Relaxed point defects in SiSe2 (P21/c)

Each is one defect in a periodic cell, named by the atoms that it adds and removes. Nearby atoms may have rearranged, and its site needn't be the most stable one. Unless it was free, the lattice is the bulk crystal's, which may come from another functional.

Fe in place of one Si atom (FeSe48Si23, charge -2, atomic moments summing to 3.6 μB), relaxed in r2SCAN+rVV10:
72
Lattice="-7.3526 0 6.131 4.2006 0 12.1188 0 16.9841 0" pbc="T T T"
Se -0.387 3.012 1.36
Se -0.267 11.543 1.548
Se -0.314 16.157 1.476
Se -0.154 7.636 1.561
Si -1.125 9.55 2.309
Si 0.161 7.348 3.823
Si -2.948 13.698 3.906
Se -4.007 7.234 4.429
Se -3.994 3.303 4.473
Se -0.778 9.325 4.546
Se -0.688 0.843 4.604
Se -0.788 5.431 4.568
Se -0.789 13.929 4.594
Se -3.838 15.67 4.626
Se -3.876 11.765 4.702
Si 1.395 5.059 5.256
Si -4.853 5.267 5.329
Si -1.675 15.915 5.35
Si -0.391 1.089 6.862
Si -6.642 1.179 6.877
Si -3.486 11.805 6.954
Se -4.506 1.188 7.489
Se 1.708 5.265 7.541
Se -4.438 5.358 7.487
Se -1.331 3.036 7.599
Se -1.199 7.679 7.607
Se -4.353 9.798 7.627
Se 1.907 9.828 7.582
Se -1.32 16.112 7.59
Se 1.728 1.311 7.667
Se -1.323 11.572 7.651
Se -4.43 13.732 7.726
Se 1.862 13.724 7.703
Fe -5.452 3.313 8.281
Si 0.827 3.32 8.304
Si -2.2 9.576 8.365
Si -0.925 7.389 9.856
Si -4.022 13.695 9.979
Si 2.291 13.671 9.962
Se 1.276 3.264 10.549
Se -1.831 5.412 10.556
Se 1.208 7.182 10.631
Se -1.911 9.315 10.61
Se -1.797 0.85 10.668
Se -5.09 3.17 10.683
Se -5.067 7.099 10.7
Se 1.338 11.742 10.75
Se -1.866 13.929 10.686
Se 1.404 15.641 10.659
Se -4.911 15.676 10.67
Se -4.967 11.771 10.768
Si 0.319 5.176 11.313
Si -2.76 15.917 11.416
Si 3.586 15.919 11.383
Si -1.492 1.119 12.925
Si -4.554 11.814 13.02
Si 1.766 11.783 13
Se 0.658 1.332 13.642
Se -2.379 3.102 13.634
Se 0.7 5.263 13.554
Se -2.356 7.652 13.64
Se 0.906 9.787 13.712
Se -2.387 11.553 13.682
Se -2.469 16.16 13.66
Se 0.816 13.707 13.774
Si -0.214 3.328 14.363
Si -3.284 9.574 14.423
Si -1.965 7.387 15.889
Se -2.823 0.801 16.692
Se -2.838 5.456 16.68
Se -2.945 9.325 16.655
Se -2.908 13.897 16.765

Fe in place of one Si atom (FeSe48Si23, atomic moments summing to 3.6 μB), relaxed in r2SCAN+rVV10:
72
Lattice="-7.3526 0 6.131 4.2006 0 12.1188 0 16.9841 0" pbc="T T T"
Se -0.203 3.195 1.361
Se -0.214 7.661 1.543
Se -0.161 16.025 1.462
Se -0.274 11.577 1.574
Si -1.164 9.595 2.3
Si 0.106 7.406 3.79
Si -2.985 13.686 3.91
Se -3.925 3.244 4.484
Se -0.81 5.448 4.54
Se -0.836 9.344 4.546
Se -0.738 0.854 4.563
Se -4.007 7.179 4.553
Se -0.818 13.955 4.583
Se -3.882 15.676 4.605
Se -3.898 11.753 4.706
Si 1.354 5.178 5.212
Si -4.869 5.175 5.256
Si -1.725 15.925 5.322
Si -0.424 1.105 6.813
Fe -6.695 1.104 6.857
Si -3.478 11.8 6.957
Se 1.733 1.301 7.549
Se -4.411 5.198 7.496
Se 1.813 5.22 7.457
Se -1.3 3.078 7.571
Se -1.249 7.655 7.632
Se 1.927 9.811 7.604
Se -1.419 16.177 7.571
Se -4.54 1.294 7.74
Se -4.367 9.811 7.655
Se -1.319 11.559 7.66
Se -4.418 13.722 7.743
Se 1.842 13.731 7.695
Si -5.439 3.312 8.287
Si 0.867 3.301 8.252
Si -2.215 9.581 8.39
Si -0.931 7.392 9.878
Si 2.283 13.671 9.943
Si -4.02 13.676 9.997
Se 1.281 3.254 10.503
Se -5.103 3.236 10.56
Se -1.823 5.413 10.614
Se -5.091 7.156 10.635
Se 1.225 7.164 10.604
Se -1.897 9.319 10.636
Se -1.791 0.848 10.679
Se 1.378 11.731 10.734
Se -1.861 13.926 10.697
Se 1.369 15.618 10.713
Se -4.913 15.665 10.693
Se -4.968 11.759 10.791
Si 0.342 5.172 11.301
Si -2.759 15.905 11.425
Si 3.551 15.887 11.371
Si -1.457 1.081 12.926
Si -4.552 11.812 13.043
Si 1.767 11.811 12.989
Se 0.708 1.289 13.631
Se 0.777 5.201 13.55
Se -2.332 3.054 13.694
Se -2.303 7.658 13.704
Se 0.881 9.821 13.689
Se -2.389 11.568 13.735
Se -2.448 16.15 13.674
Se 0.803 13.723 13.781
Si -0.157 3.278 14.357
Si -3.271 9.583 14.466
Si -1.963 7.4 15.949
Se -3.052 0.897 16.72
Se -2.837 5.417 16.687
Se -2.942 9.32 16.711
Se -2.889 13.942 16.689

Fe in place of one Si atom (FeSe48Si23, charge +2, atomic moments summing to 2.2 μB), loosely relaxed in r2SCAN+rVV10:
72
Lattice="-7.3526 0 6.131 4.2006 0 12.1188 0 16.9841 0" pbc="T T T"
Se -0.209 7.653 1.512
Se -0.384 16.11 1.481
Se -0.228 3.112 1.561
Se -0.251 11.56 1.568
Si -1.155 9.585 2.294
Si 0.128 7.375 3.753
Si -2.974 13.687 3.894
Se -3.937 3.235 4.495
Se -0.768 5.395 4.492
Se -4.016 7.155 4.53
Se -0.82 9.299 4.537
Se -0.765 0.87 4.588
Se -0.814 13.983 4.602
Se -3.902 15.665 4.588
Se -3.893 11.754 4.69
Si -4.902 5.163 5.244
Si 1.393 5.158 5.214
Si -1.762 15.94 5.331
Si -0.456 1.129 6.835
Fe -6.748 1.091 6.911
Si -3.469 11.809 6.938
Se 1.711 1.303 7.541
Se -4.476 5.242 7.493
Se 1.826 5.22 7.46
Se -4.556 1.348 7.6
Se -1.306 3.119 7.573
Se -1.261 7.633 7.635
Se 1.94 9.821 7.606
Se -1.306 11.546 7.638
Se -1.505 16.218 7.589
Se -4.365 9.822 7.663
Se -4.39 13.744 7.733
Se 1.871 13.742 7.672
Si -5.4 3.341 8.34
Si 0.866 3.308 8.26
Si -2.208 9.576 8.382
Si -0.92 7.38 9.881
Si 2.276 13.663 9.923
Si -4.018 13.681 9.994
Se 1.295 3.23 10.506
Se -5.004 3.224 10.584
Se -5.069 7.138 10.613
Se 1.248 7.144 10.577
Se -1.879 9.317 10.63
Se 1.362 15.644 10.633
Se -1.822 0.862 10.68
Se -1.802 5.41 10.652
Se 1.35 11.749 10.739
Se -1.866 13.942 10.721
Se -4.925 15.682 10.666
Se -4.964 11.757 10.772
Si 0.374 5.155 11.31
Si -2.786 15.915 11.432
Si 3.509 15.857 11.351
Si -1.469 1.096 12.927
Si -4.533 11.818 13.019
Si 1.788 11.816 12.986
Se 0.699 1.292 13.624
Se 0.839 5.181 13.563
Se -2.345 3.059 13.723
Se -2.299 7.666 13.703
Se 0.887 9.831 13.699
Se -2.37 11.574 13.732
Se -2.454 16.169 13.689
Se 0.846 13.753 13.755
Si -0.158 3.279 14.362
Si -3.258 9.597 14.469
Si -1.979 7.393 15.948
Se -2.868 5.407 16.674
Se -2.942 9.318 16.717
Se -2.871 0.814 16.762
Se -2.91 13.911 16.753

Fe in place of one Si atom (FeSe48Si23, charge -4, atomic moments summing to 3.6 μB), relaxed in r2SCAN+rVV10:
72
Lattice="-7.3526 0 6.131 4.2006 0 12.1188 0 16.9841 0" pbc="T T T"
Se -0.338 3.001 1.347
Se -0.109 7.648 1.539
Se -0.273 11.568 1.506
Se -0.288 16.147 1.476
Si -1.121 9.577 2.289
Si 0.201 7.392 3.796
Si -3.064 13.675 3.976
Se -3.921 3.306 4.435
Se -3.942 7.246 4.4
Se -0.719 5.444 4.537
Se -0.73 9.346 4.546
Se -0.677 0.817 4.592
Se -0.839 13.895 4.564
Se -3.889 15.678 4.695
Se -4.061 11.778 4.772
Si 1.462 5.083 5.215
Si -4.785 5.28 5.282
Si -1.689 15.88 5.346
Si -0.369 1.055 6.844
Si -6.618 1.15 6.861
Si -3.584 11.808 7.019
Se -4.366 5.333 7.442
Se -4.476 1.176 7.464
Se 1.768 5.252 7.507
Se 1.766 1.292 7.625
Se -1.284 3.021 7.585
Se -1.144 7.696 7.582
Se -1.343 11.61 7.606
Se -1.286 16.092 7.597
Se -4.427 9.797 7.715
Se 1.862 9.809 7.673
Se -4.587 13.711 7.808
Se 1.704 13.698 7.777
Fe -5.399 3.308 8.246
Si 0.881 3.309 8.26
Si -2.199 9.605 8.346
Si -0.882 7.443 9.828
Si -4.135 13.677 10.049
Si 2.178 13.657 10.021
Se 1.33 3.281 10.507
Se -1.767 5.437 10.526
Se -5.017 3.194 10.649
Se 1.267 7.204 10.599
Se -1.847 9.352 10.617
Se -1.775 0.826 10.655
Se -5.013 7.124 10.669
Se -1.91 13.888 10.658
Se 1.36 15.664 10.732
Se -5.145 11.789 10.843
Se 1.159 11.766 10.812
Se -4.966 15.685 10.762
Si 0.379 5.202 11.267
Si -2.766 15.88 11.41
Si 3.575 15.89 11.377
Si -1.459 1.086 12.903
Si -4.637 11.809 13.088
Si 1.679 11.787 13.056
Se 0.763 5.249 13.515
Se 0.702 1.314 13.606
Se -2.321 3.085 13.621
Se -2.288 7.662 13.616
Se -2.389 11.585 13.645
Se -2.417 16.139 13.665
Se 0.845 9.782 13.783
Se 0.657 13.683 13.861
Si -0.152 3.317 14.325
Si -3.261 9.597 14.403
Si -1.911 7.427 15.858
Se -2.768 5.474 16.648
Se -2.808 0.779 16.686
Se -2.875 9.345 16.655
Se -2.959 13.87 16.735

Fe in place of one Si atom (FeSe48Si23, charge -3, atomic moments summing to 4.1 μB), relaxed in r2SCAN+rVV10:
72
Lattice="-7.3526 0 6.131 4.2006 0 12.1188 0 16.9841 0" pbc="T T T"
Se -0.373 3.003 1.354
Se -0.261 11.561 1.517
Se -0.306 16.149 1.475
Se -0.119 7.644 1.552
Si -1.111 9.569 2.294
Si 0.184 7.378 3.811
Si -3.009 13.685 3.933
Se -3.965 7.233 4.421
Se -3.97 3.301 4.456
Se -0.744 9.346 4.543
Se -0.688 0.828 4.601
Se -0.761 5.45 4.555
Se -0.82 13.91 4.577
Se -3.967 11.773 4.735
Se -3.864 15.674 4.659
Si 1.418 5.073 5.24
Si -4.821 5.272 5.31
Si -1.685 15.894 5.347
Si -0.386 1.071 6.855
Si -6.636 1.161 6.872
Si -3.531 11.803 6.986
Se -4.498 1.184 7.487
Se -4.411 5.342 7.471
Se 1.732 5.254 7.528
Se -1.314 3.027 7.594
Se -1.157 7.69 7.595
Se 1.895 9.814 7.629
Se -1.323 11.599 7.619
Se -1.312 16.102 7.593
Se 1.74 1.299 7.652
Se -4.381 9.792 7.673
Se 1.791 13.713 7.734
Se -4.506 13.722 7.763
Fe -5.44 3.311 8.269
Si 0.847 3.312 8.287
Si -2.185 9.596 8.35
Si -0.893 7.42 9.842
Si -4.084 13.684 10.01
Si 2.233 13.663 9.985
Se 1.295 3.268 10.533
Se -1.797 5.431 10.537
Se 1.244 7.188 10.626
Se -1.866 9.339 10.61
Se -1.796 0.836 10.665
Se -5.072 3.179 10.67
Se -5.039 7.107 10.69
Se -1.894 13.909 10.67
Se -4.941 15.682 10.709
Se 1.383 15.653 10.692
Se -5.058 11.779 10.802
Se 1.249 11.756 10.781
Si 0.346 5.187 11.296
Si -2.77 15.896 11.413
Si 3.579 15.9 11.38
Si -1.486 1.098 12.917
Si 1.726 11.784 13.029
Si -4.59 11.808 13.051
Se 0.728 5.25 13.541
Se 0.669 1.317 13.628
Se -2.36 3.09 13.628
Se -2.302 7.66 13.626
Se -2.375 11.578 13.652
Se -2.458 16.147 13.662
Se 0.884 9.781 13.751
Se 0.742 13.701 13.809
Si -0.192 3.318 14.346
Si -3.255 9.592 14.406
Si -1.926 7.413 15.871
Se -2.816 0.786 16.692
Se -2.8 5.472 16.661
Se -2.891 9.341 16.65
Se -2.938 13.88 16.75

Fe in place of one Si atom (FeSe48Si23, charge -1, atomic moments summing to 4.4 μB), relaxed in r2SCAN+rVV10:
72
Lattice="-7.3526 0 6.131 4.2006 0 12.1188 0 16.9841 0" pbc="T T T"
Se -0.335 3.035 1.405
Se -0.346 16.166 1.486
Se -0.173 7.636 1.557
Se -0.259 11.545 1.552
Si -1.138 9.561 2.303
Si 0.136 7.365 3.814
Si -2.941 13.687 3.902
Se -3.993 3.282 4.47
Se -4.019 7.203 4.486
Se -0.809 9.324 4.545
Se -0.704 0.848 4.592
Se -0.789 5.424 4.562
Se -0.783 13.932 4.598
Se -3.835 15.669 4.604
Se -3.875 11.758 4.693
Si 1.384 5.109 5.253
Si -4.879 5.228 5.309
Si -1.68 15.911 5.34
Si -0.397 1.099 6.846
Si -6.697 1.131 6.863
Si -3.475 11.807 6.947
Se -4.539 1.201 7.508
Se -4.447 5.298 7.492
Se 1.745 5.265 7.524
Se 1.737 1.322 7.618
Se -1.319 3.056 7.583
Se -1.216 7.674 7.618
Se -4.354 9.808 7.629
Se 1.921 9.823 7.584
Se -1.348 16.14 7.585
Se -1.316 11.571 7.653
Se -4.421 13.732 7.725
Se 1.879 13.727 7.69
Fe -5.438 3.268 8.305
Si 0.841 3.323 8.285
Si -2.203 9.583 8.374
Si -0.928 7.396 9.867
Si 2.293 13.67 9.947
Si -4.014 13.688 9.978
Se 1.266 3.265 10.533
Se -1.83 5.418 10.578
Se 1.213 7.177 10.628
Se -1.909 9.32 10.621
Se 1.398 15.652 10.638
Se -1.799 0.851 10.664
Se -5.036 3.216 10.67
Se -5.079 7.121 10.682
Se 1.349 11.743 10.736
Se -1.858 13.93 10.688
Se -4.908 15.674 10.669
Se -4.955 11.763 10.768
Si 0.322 5.181 11.318
Si -2.759 15.911 11.414
Si 3.56 15.908 11.373
Si -1.493 1.114 12.917
Si -4.537 11.808 13.019
Si 1.777 11.787 12.987
Se 0.655 1.323 13.646
Se -2.378 3.095 13.638
Se 0.719 5.252 13.564
Se -2.338 7.646 13.674
Se 0.901 9.795 13.693
Se -2.374 11.552 13.703
Se -2.46 16.16 13.661
Se 0.836 13.714 13.769
Si -0.214 3.322 14.354
Si -3.275 9.575 14.44
Si -1.976 7.39 15.922
Se -2.832 0.82 16.712
Se -2.857 5.442 16.702
Se -2.947 9.325 16.679
Se -2.905 13.91 16.774

Fe in place of one Si atom (FeSe48Si23, charge +1, atomic moments summing to 2.9 μB), relaxed in r2SCAN+rVV10:
72
Lattice="-7.3526 0 6.131 4.2006 0 12.1188 0 16.9841 0" pbc="T T T"
Se -0.209 7.651 1.514
Se -0.38 16.119 1.479
Se -0.239 3.088 1.557
Se -0.256 11.564 1.575
Si -1.159 9.582 2.291
Si 0.127 7.382 3.754
Si -2.969 13.69 3.889
Se -3.921 3.25 4.488
Se -0.771 5.393 4.479
Se -0.832 9.299 4.534
Se -0.756 0.864 4.58
Se -4.022 7.16 4.562
Se -0.805 13.99 4.576
Se -3.893 15.671 4.583
Se -3.879 11.762 4.694
Si -4.902 5.166 5.245
Si 1.38 5.165 5.214
Si -1.752 15.937 5.327
Si -0.46 1.127 6.83
Fe -6.75 1.087 6.908
Si -3.469 11.807 6.951
Se 1.704 1.299 7.549
Se -4.496 5.236 7.506
Se 1.816 5.221 7.458
Se -4.579 1.332 7.605
Se -1.316 3.108 7.581
Se -1.255 7.635 7.631
Se -4.36 9.818 7.644
Se 1.937 9.816 7.596
Se -1.506 16.219 7.584
Se -1.309 11.558 7.651
Se -4.405 13.742 7.733
Se 1.885 13.746 7.675
Si -5.414 3.339 8.343
Si 0.859 3.307 8.257
Si -2.207 9.576 8.38
Si -0.92 7.387 9.877
Si 2.292 13.676 9.922
Si -4.013 13.681 9.989
Se 1.294 3.236 10.5
Se -5.026 3.218 10.586
Se -1.8 5.407 10.641
Se -5.073 7.136 10.624
Se 1.242 7.155 10.598
Se -1.881 9.317 10.627
Se 1.381 15.671 10.623
Se -1.816 0.861 10.691
Se 1.373 11.757 10.728
Se -1.863 13.941 10.719
Se -4.921 15.681 10.664
Se -4.955 11.761 10.779
Si 0.37 5.164 11.303
Si 3.525 15.865 11.342
Si -2.781 15.912 11.432
Si -1.479 1.087 12.938
Si -4.531 11.807 13.03
Si 1.791 11.812 12.982
Se 0.691 1.282 13.632
Se 0.835 5.176 13.558
Se -2.344 3.055 13.739
Se -2.295 7.66 13.71
Se 0.89 9.829 13.676
Se -2.374 11.571 13.745
Se -2.47 16.161 13.689
Se 0.839 13.745 13.753
Si -0.154 3.277 14.36
Si -3.265 9.587 14.471
Si -1.979 7.394 15.952
Se -2.859 5.391 16.663
Se -2.945 9.315 16.718
Se -2.852 0.829 16.768
Se -2.887 13.922 16.757
